Relaxed structures from a DFT study of SiCl4 adsorbed on bare Pd(111)

They can include metastable forms and reference structures, such as a clean host or a free molecule. Learned potentials proposed many of the starting structures, and made any amorphous part.

A slab (Cl4Pd64Si), relaxed in r2SCAN+rVV10 with the first 32 atoms held:
69
Lattice="11.0037 0 0 -5.5019 9.5295 0 0 0 28" pbc="T T F"
Pd 0 1.589 5
Pd 2.751 1.589 5
Pd 5.503 1.589 5
Pd 8.254 1.589 5
Pd -1.375 3.971 5
Pd 1.375 3.971 5
Pd 4.127 3.971 5
Pd 6.878 3.971 5
Pd -2.751 6.354 5
Pd 0 6.354 5
Pd 2.751 6.354 5
Pd 5.503 6.354 5
Pd -4.127 8.736 5
Pd -1.375 8.736 5
Pd 1.375 8.736 5
Pd 4.127 8.736 5
Pd 1.375 0.794 7.246
Pd 4.127 0.794 7.246
Pd 6.878 0.794 7.246
Pd 9.629 0.794 7.246
Pd 0 3.177 7.246
Pd 2.751 3.177 7.246
Pd 5.503 3.177 7.246
Pd 8.254 3.177 7.246
Pd -1.375 5.559 7.246
Pd 1.375 5.559 7.246
Pd 4.127 5.559 7.246
Pd 6.878 5.559 7.246
Pd -2.751 7.942 7.246
Pd 0 7.942 7.246
Pd 2.751 7.942 7.246
Pd 5.503 7.942 7.246
Pd 2.758 0.006 9.477
Pd 1.377 2.389 9.489
Pd 4.138 2.383 9.481
Pd 6.882 2.381 9.471
Pd 9.627 2.383 9.478
Pd -2.744 4.779 9.509
Pd 0.004 4.754 9.48
Pd 2.754 4.755 9.475
Pd 5.503 4.759 9.477
Pd -4.122 7.148 9.476
Pd -1.374 7.148 9.475
Pd 1.38 7.151 9.474
Pd 4.131 7.15 9.468
Pd -5.484 9.525 9.498
Pd 0.003 9.515 9.533
Pd 2.74 9.523 9.498
Pd -0.008 1.614 11.742
Pd 2.757 1.622 11.728
Pd 5.526 1.611 11.741
Pd 8.263 1.59 11.736
Pd 6.876 3.941 11.732
Pd -2.756 6.277 11.745
Pd -0.005 6.342 11.716
Pd 2.782 6.346 11.715
Pd 5.494 6.34 11.716
Pd 4.12 8.746 11.731
Pd -4.188 8.78 11.743
Pd -1.321 8.784 11.74
Pd -1.369 3.939 11.77
Pd 1.386 3.972 11.796
Pd 4.143 3.966 11.764
Pd 1.409 8.732 11.84
Si 1.393 5.677 13.547
Cl -2.76 7.947 13.511
Cl 1.386 7.762 14.248
Cl -0.228 4.912 14.644
Cl 3.042 4.93 14.622

A slab (Cl4Pd64Si), relaxed in rev-vdW-DF2 with the first 32 atoms held:
69
Lattice="11.0752 0 0 -5.5376 9.5914 0 0 0 28.182" pbc="T T F"
Pd 0 1.599 5.033
Pd 2.769 1.599 5.033
Pd 5.539 1.599 5.033
Pd 8.308 1.599 5.033
Pd -1.384 3.997 5.033
Pd 1.384 3.997 5.033
Pd 4.154 3.997 5.033
Pd 6.923 3.997 5.033
Pd -2.769 6.395 5.033
Pd 0 6.395 5.033
Pd 2.769 6.395 5.033
Pd 5.539 6.395 5.033
Pd -4.154 8.793 5.033
Pd -1.384 8.793 5.033
Pd 1.384 8.793 5.033
Pd 4.154 8.793 5.033
Pd 1.384 0.799 7.293
Pd 4.154 0.799 7.293
Pd 6.923 0.799 7.293
Pd 9.692 0.799 7.293
Pd 0 3.198 7.293
Pd 2.769 3.198 7.293
Pd 5.539 3.198 7.293
Pd 8.308 3.198 7.293
Pd -1.384 5.595 7.293
Pd 1.384 5.595 7.293
Pd 4.154 5.595 7.293
Pd 6.923 5.595 7.293
Pd -2.769 7.994 7.293
Pd 0 7.994 7.293
Pd 2.769 7.994 7.293
Pd 5.539 7.994 7.293
Pd 5.538 0.005 9.528
Pd 8.307 0.001 9.529
Pd -1.379 2.397 9.529
Pd 1.384 2.4 9.532
Pd 4.153 2.396 9.531
Pd -2.767 4.801 9.55
Pd 0.002 4.806 9.546
Pd 2.772 4.796 9.533
Pd 5.548 4.791 9.547
Pd -4.147 7.191 9.549
Pd -1.388 7.189 9.548
Pd 4.149 7.191 9.53
Pd -2.779 9.586 9.547
Pd 6.927 2.417 9.562
Pd 1.367 7.186 9.562
Pd -5.523 9.58 9.561
Pd 0.005 1.598 11.804
Pd 2.782 1.609 11.794
Pd 5.54 1.592 11.798
Pd 8.319 1.584 11.802
Pd -1.373 3.973 11.786
Pd 1.392 3.984 11.798
Pd 4.146 3.996 11.795
Pd 2.776 6.392 11.804
Pd 5.519 6.394 11.786
Pd -1.365 8.808 11.782
Pd 1.398 8.802 11.799
Pd 4.145 8.791 11.803
Pd 6.931 3.998 11.871
Pd -2.764 6.397 11.885
Pd -0.004 6.394 11.872
Pd -4.146 8.783 11.871
Si -2.77 6.399 14.231
Cl -0.528 6.364 14.246
Cl -3.908 8.329 14.25
Cl 7.18 4.472 14.252
Cl -2.758 6.411 16.341

A slab (Cl4Pd64Si), relaxed in vdW-DF2 with the first 32 atoms held:
69
Lattice="11.5682 0 0 -5.7841 10.0183 0 0 0 29.4364" pbc="T T F"
Pd 0 1.671 5.257
Pd 2.892 1.671 5.257
Pd 5.785 1.671 5.257
Pd 8.677 1.671 5.257
Pd -1.446 4.175 5.257
Pd 1.445 4.175 5.257
Pd 4.339 4.175 5.257
Pd 7.231 4.175 5.257
Pd -2.892 6.68 5.257
Pd 0 6.68 5.257
Pd 2.892 6.68 5.257
Pd 5.785 6.68 5.257
Pd -4.339 9.184 5.257
Pd -1.446 9.184 5.257
Pd 1.445 9.184 5.257
Pd 4.339 9.184 5.257
Pd 1.445 0.835 7.618
Pd 4.339 0.835 7.618
Pd 7.231 0.835 7.618
Pd 10.123 0.835 7.618
Pd 0 3.34 7.618
Pd 2.892 3.34 7.618
Pd 5.785 3.34 7.618
Pd 8.677 3.34 7.618
Pd -1.446 5.844 7.618
Pd 1.445 5.844 7.618
Pd 4.339 5.844 7.618
Pd 7.231 5.844 7.618
Pd -2.892 8.349 7.618
Pd 0 8.349 7.618
Pd 2.892 8.349 7.618
Pd 5.785 8.349 7.618
Pd 5.787 0.005 9.944
Pd 8.679 -0.001 9.948
Pd -1.438 2.499 9.945
Pd 4.335 7.51 9.945
Pd 1.446 2.505 9.951
Pd 4.34 2.501 9.95
Pd 7.239 2.528 9.988
Pd -2.889 5.022 9.982
Pd 0.005 5.02 9.966
Pd 2.898 5.008 9.953
Pd 5.798 5.002 9.965
Pd -4.319 7.505 9.983
Pd -1.454 7.502 9.981
Pd 1.424 7.503 9.987
Pd -5.762 9.999 9.988
Pd -2.902 10.009 9.966
Pd 8.696 1.647 12.321
Pd 0.009 1.665 12.324
Pd 2.91 1.677 12.31
Pd 5.793 1.659 12.318
Pd -1.425 4.139 12.288
Pd 1.46 4.155 12.316
Pd 4.332 4.168 12.314
Pd 2.903 6.673 12.324
Pd 5.76 6.676 12.287
Pd -1.419 9.203 12.283
Pd 1.467 9.192 12.316
Pd 4.33 9.177 12.323
Pd 7.241 4.167 12.388
Pd 0.005 6.676 12.394
Pd -4.332 9.174 12.393
Pd -2.885 6.676 12.506
Cl 7.527 4.733 14.927
Cl -0.625 6.659 14.921
Cl -4.027 8.637 14.928
Si -2.893 6.68 14.952
Cl -2.88 6.682 17.082

A slab (Cl4Pd64Si), relaxed in rev-vdW-DF2 with the first 32 atoms held:
69
Lattice="11.0752 0 0 -5.5376 9.5914 0 0 0 28.182" pbc="T T F"
Pd 0 1.599 5.033
Pd 2.769 1.599 5.033
Pd 5.539 1.599 5.033
Pd 8.308 1.599 5.033
Pd -1.384 3.997 5.033
Pd 1.384 3.997 5.033
Pd 4.154 3.997 5.033
Pd 6.923 3.997 5.033
Pd -2.769 6.395 5.033
Pd 0 6.395 5.033
Pd 2.769 6.395 5.033
Pd 5.539 6.395 5.033
Pd -4.154 8.793 5.033
Pd -1.384 8.793 5.033
Pd 1.384 8.793 5.033
Pd 4.154 8.793 5.033
Pd 1.384 0.799 7.293
Pd 4.154 0.799 7.293
Pd 6.923 0.799 7.293
Pd 9.692 0.799 7.293
Pd 0 3.198 7.293
Pd 2.769 3.198 7.293
Pd 5.539 3.198 7.293
Pd 8.308 3.198 7.293
Pd -1.384 5.595 7.293
Pd 1.384 5.595 7.293
Pd 4.154 5.595 7.293
Pd 6.923 5.595 7.293
Pd -2.769 7.994 7.293
Pd 0 7.994 7.293
Pd 2.769 7.994 7.293
Pd 5.539 7.994 7.293
Pd 2.773 0.008 9.539
Pd 4.161 2.4 9.54
Pd 6.923 2.398 9.532
Pd 9.686 2.399 9.537
Pd 0.002 4.787 9.54
Pd 2.768 4.788 9.536
Pd 5.536 4.793 9.535
Pd -4.152 7.197 9.537
Pd -1.385 7.197 9.536
Pd 1.386 7.199 9.532
Pd 4.154 7.199 9.528
Pd 1.382 2.408 9.551
Pd -2.766 4.812 9.566
Pd -5.523 9.589 9.559
Pd 0 9.578 9.592
Pd 2.754 9.586 9.558
Pd -0.011 1.627 11.813
Pd 2.77 1.638 11.8
Pd 5.553 1.623 11.811
Pd 8.312 1.605 11.807
Pd -1.385 3.972 11.832
Pd 4.164 3.996 11.83
Pd 6.916 3.973 11.802
Pd -2.779 6.327 11.82
Pd -0.01 6.385 11.786
Pd 2.796 6.393 11.785
Pd 5.525 6.383 11.786
Pd -4.214 8.838 11.818
Pd -1.341 8.841 11.816
Pd 4.145 8.806 11.801
Pd 1.388 4.005 11.877
Pd 1.41 8.791 11.912
Si 1.4 5.742 13.642
Cl -2.783 7.998 13.601
Cl 1.387 7.865 14.315
Cl 3.067 5.03 14.736
Cl -0.213 4.995 14.779

A slab (Cl4Pd64Si), relaxed in vdW-DF2 with the first 32 atoms held:
69
Lattice="11.5682 0 0 -5.7841 10.0183 0 0 0 29.4364" pbc="T T F"
Pd 0 1.671 5.257
Pd 2.892 1.671 5.257
Pd 5.785 1.671 5.257
Pd 8.677 1.671 5.257
Pd -1.446 4.175 5.257
Pd 1.445 4.175 5.257
Pd 4.339 4.175 5.257
Pd 7.231 4.175 5.257
Pd -2.892 6.68 5.257
Pd 0 6.68 5.257
Pd 2.892 6.68 5.257
Pd 5.785 6.68 5.257
Pd -4.339 9.184 5.257
Pd -1.446 9.184 5.257
Pd 1.445 9.184 5.257
Pd 4.339 9.184 5.257
Pd 1.445 0.835 7.618
Pd 4.339 0.835 7.618
Pd 7.231 0.835 7.618
Pd 10.123 0.835 7.618
Pd 0 3.34 7.618
Pd 2.892 3.34 7.618
Pd 5.785 3.34 7.618
Pd 8.677 3.34 7.618
Pd -1.446 5.844 7.618
Pd 1.445 5.844 7.618
Pd 4.339 5.844 7.618
Pd 7.231 5.844 7.618
Pd -2.892 8.349 7.618
Pd 0 8.349 7.618
Pd 2.892 8.349 7.618
Pd 5.785 8.349 7.618
Pd 7.233 2.503 9.95
Pd -1.446 2.509 9.959
Pd 1.445 2.51 9.961
Pd 4.344 2.508 9.958
Pd -2.886 5.023 9.998
Pd 0 5.006 9.963
Pd 2.895 5.008 9.958
Pd 5.785 5.003 9.959
Pd -4.334 7.511 9.962
Pd -1.441 7.511 9.969
Pd 1.449 7.515 9.962
Pd 4.332 7.512 9.961
Pd -5.765 10.007 9.988
Pd -2.888 10.016 9.961
Pd -0.009 10.006 9.998
Pd 2.888 10.016 9.959
Pd -0.013 1.69 12.328
Pd 2.895 1.702 12.303
Pd 5.813 1.69 12.327
Pd 8.686 1.663 12.326
Pd 7.226 4.138 12.327
Pd 4.358 4.162 12.349
Pd -2.896 6.579 12.342
Pd 0.022 6.665 12.349
Pd 5.757 6.659 12.303
Pd -4.424 9.233 12.345
Pd -1.362 9.235 12.342
Pd 4.313 9.183 12.328
Pd -1.446 4.133 12.363
Pd 1.457 4.173 12.361
Pd 2.898 6.669 12.362
Pd 1.481 9.203 12.362
Cl -2.905 8.355 14.177
Si 1.444 5.84 14.287
Cl -0.234 4.88 15.258
Cl 3.103 4.884 15.287
Cl 1.431 7.771 15.261
